Relaxed structures from a DFT study of Mg on Zn's site next to interstitial F in InGaZnO4 (P2/m); Ga and Zn ordered in rows

They can include metastable forms, forms that only their symmetry keeps from distorting, and reference structures, such as a clean host or a free molecule. Many lattices were held, and may come from another functional. Learned potentials proposed many of the starting structures, and made any amorphous part.

A supercell with the defect (1 F, 24 Ga, 24 In, 1 Mg, 96 O and 23 Zn atoms, net moment 1 μB), relaxed in HSE06:
169
Lattice="-6.6269 -7.6318 8.5523 -6.6422 7.5823 -8.6074 -3.3892 -9.5682 -8.6349" pbc="T T T"
O -9.924 -1.906 -15
O -13.368 -5.808 -12.848
O -6.707 -5.777 -12.805
O -8.362 -2.916 -12.823
O -10.011 -0.059 -12.827
O -10.005 -5.773 -12.727
O -11.659 -2.886 -12.729
O -8.309 2.819 -12.67
In -11.684 -4.827 -11.762
In -8.374 -4.81 -11.72
In -10.015 -1.955 -11.707
In -6.69 -1.968 -11.67
In -8.342 0.887 -11.706
O -11.709 -6.73 -10.732
O -6.731 -3.884 -10.681
O -8.373 -1.028 -10.689
O -8.416 -6.695 -10.609
O -10.039 -3.857 -10.604
F -5.107 -8.928 -8.715
Zn -5.035 -6.754 -8.652
Ga -14.928 -6.699 -8.663
Zn -11.695 -6.703 -8.746
Ga -8.508 -6.613 -8.682
Zn -6.693 -3.868 -8.693
Ga -10.062 -3.828 -8.656
Zn -8.341 -1.031 -8.704
Zn -10 1.779 -8.712
Ga -8.282 4.425 -8.747
Mg -16.608 -9.598 -8.62
Ga -13.335 -9.605 -8.639
Ga -6.901 -9.371 -8.612
Ga -5.021 -1.04 -8.594
Ga -6.651 1.748 -8.612
O -13.361 -7.718 -8.443
O -6.964 -7.505 -8.375
O -8.462 -4.773 -8.436
O -10.077 -1.967 -8.445
O -6.666 3.598 -8.373
O -10.019 -7.623 -8.323
O -11.633 -4.777 -8.33
O -4.978 -4.769 -8.301
O -6.636 -1.93 -8.296
O -8.282 0.899 -8.293
O -6.747 -9.569 -6.562
O -13.357 -9.614 -6.486
O -10.063 -3.851 -6.457
O -11.691 -1.022 -6.456
O -9.955 -9.525 -6.371
O -14.965 -6.724 -6.417
O -8.468 -6.68 -6.363
O -4.967 -6.671 -6.372
O -3.404 -3.864 -6.427
O -5.05 -1.04 -6.428
O -6.691 1.781 -6.413
O -11.612 -6.667 -6.346
O -13.236 -3.812 -6.333
O -6.629 -3.822 -6.346
O -8.271 -0.986 -6.325
O -9.918 1.861 -6.322
O -8.333 4.662 -6.275
O -4.912 4.763 -6.325
Ga -14.958 -10.544 -6.209
Ga -8.343 -10.509 -6.191
Ga -3.31 -7.597 -6.183
Ga -11.638 -4.795 -6.154
Ga -5.01 -4.79 -6.165
Zn -11.659 -10.542 -6.095
Zn -5.027 -10.481 -6.081
Zn -13.3 -7.681 -6.084
Ga -10.018 -7.645 -6.137
Zn -6.737 -7.598 -6.119
Ga -6.656 -1.947 -6.126
Ga -8.304 0.893 -6.128
Zn -6.604 3.728 -6.075
Zn -8.367 -4.763 -6.047
Zn -9.998 -1.938 -6.036
Zn -3.335 -1.932 -6.033
Zn -4.976 0.893 -6.029
O -8.343 -10.523 -4.256
O -10.025 -7.69 -4.195
O -11.632 -4.823 -4.207
O -5.025 -4.793 -4.213
O -13.295 -1.95 -4.199
O -6.659 -1.945 -4.179
O -8.319 0.903 -4.189
O -9.998 -13.398 -4.1
O -11.639 -10.543 -4.112
O -13.278 -7.69 -4.1
O -6.668 -7.642 -4.122
O -8.313 -4.766 -4.061
O -9.967 -1.934 -4.051
O -3.308 -1.898 -4.042
O -11.621 0.912 -4.05
O -4.958 0.935 -4.049
In -13.278 -3.882 -3.151
In -11.671 -12.454 -3.108
In -8.353 -12.427 -3.124
In -10.001 -9.586 -3.105
In -6.688 -9.55 -3.112
In -11.649 -6.737 -3.086
In -8.339 -6.709 -3.12
In -5.021 -6.7 -3.109
In -9.982 -3.856 -3.056
In -6.664 -3.845 -3.057
In -3.361 -3.844 -3.117
In -8.313 -0.992 -3.061
In -9.96 1.864 -3.081
In -6.654 1.88 -3.094
In -11.632 -1.004 -3.038
In -5.001 -0.982 -3.047
In -1.67 -0.945 -3.027
In -3.335 1.898 -3.033
O -11.711 -14.358 -2.098
O -6.703 -11.471 -2.132
O -8.356 -8.628 -2.109
O -10.004 -5.785 -2.086
O -3.372 -5.754 -2.088
O -11.672 -2.942 -2.07
O -5.003 -2.912 -2.059
O -6.676 -0.027 -2.066
O -8.326 -14.309 -1.992
O -9.992 -11.485 -1.991
O -11.653 -8.656 -1.978
O -5.029 -8.592 -1.981
O -13.308 -5.799 -1.997
O -6.667 -5.758 -1.972
O -1.678 -2.901 -1.977
O -8.31 -2.889 -1.939
O -9.948 -0.028 -1.945
O -3.386 -0.028 -1.899
Zn -6.671 -11.43 -0.147
Zn -8.33 -8.605 -0.123
Zn -9.964 -5.771 -0.104
Zn -11.619 -2.915 -0.085
Zn -4.967 -2.88 -0.075
Zn -6.675 0.006 -0.082
Ga -10.002 -11.491 -0.046
Ga -5.042 -8.593 -0.034
Ga -6.677 -5.752 -0.028
Ga -8.309 -2.903 0
O -8.363 -12.413 0.167
O -10.029 -9.613 0.161
O -11.664 -6.798 0.16
O -5.076 -6.727 0.178
O -6.694 -3.877 0.181
O -8.347 -1.021 0.198
O -9.824 -15.172 0.292
O -6.628 -9.516 0.28
O -8.263 -6.681 0.289
O -3.269 -3.874 0.334
O -9.905 -3.838 0.293
O -11.521 -0.978 0.285
O -4.97 -0.928 0.301
O -1.42 -1.508 0.571
O -8.328 -2.914 2.143
O -6.692 -5.765 2.155
O -4.912 -2.832 2.228
O -8.252 -8.563 2.261
O -9.896 -5.728 2.253
Ga -9.927 -3.843 2.441
Zn -8.306 -12.384 2.501
Ga -6.639 -9.524 2.465
Ga -8.283 -6.687 2.468
Ga -3.323 -3.837 2.457
Zn -4.999 -6.684 2.574
Zn -6.628 -3.834 2.552
O -8.298 -6.69 4.424
In -6.633 -5.742 5.589
O -6.642 -7.687 6.585
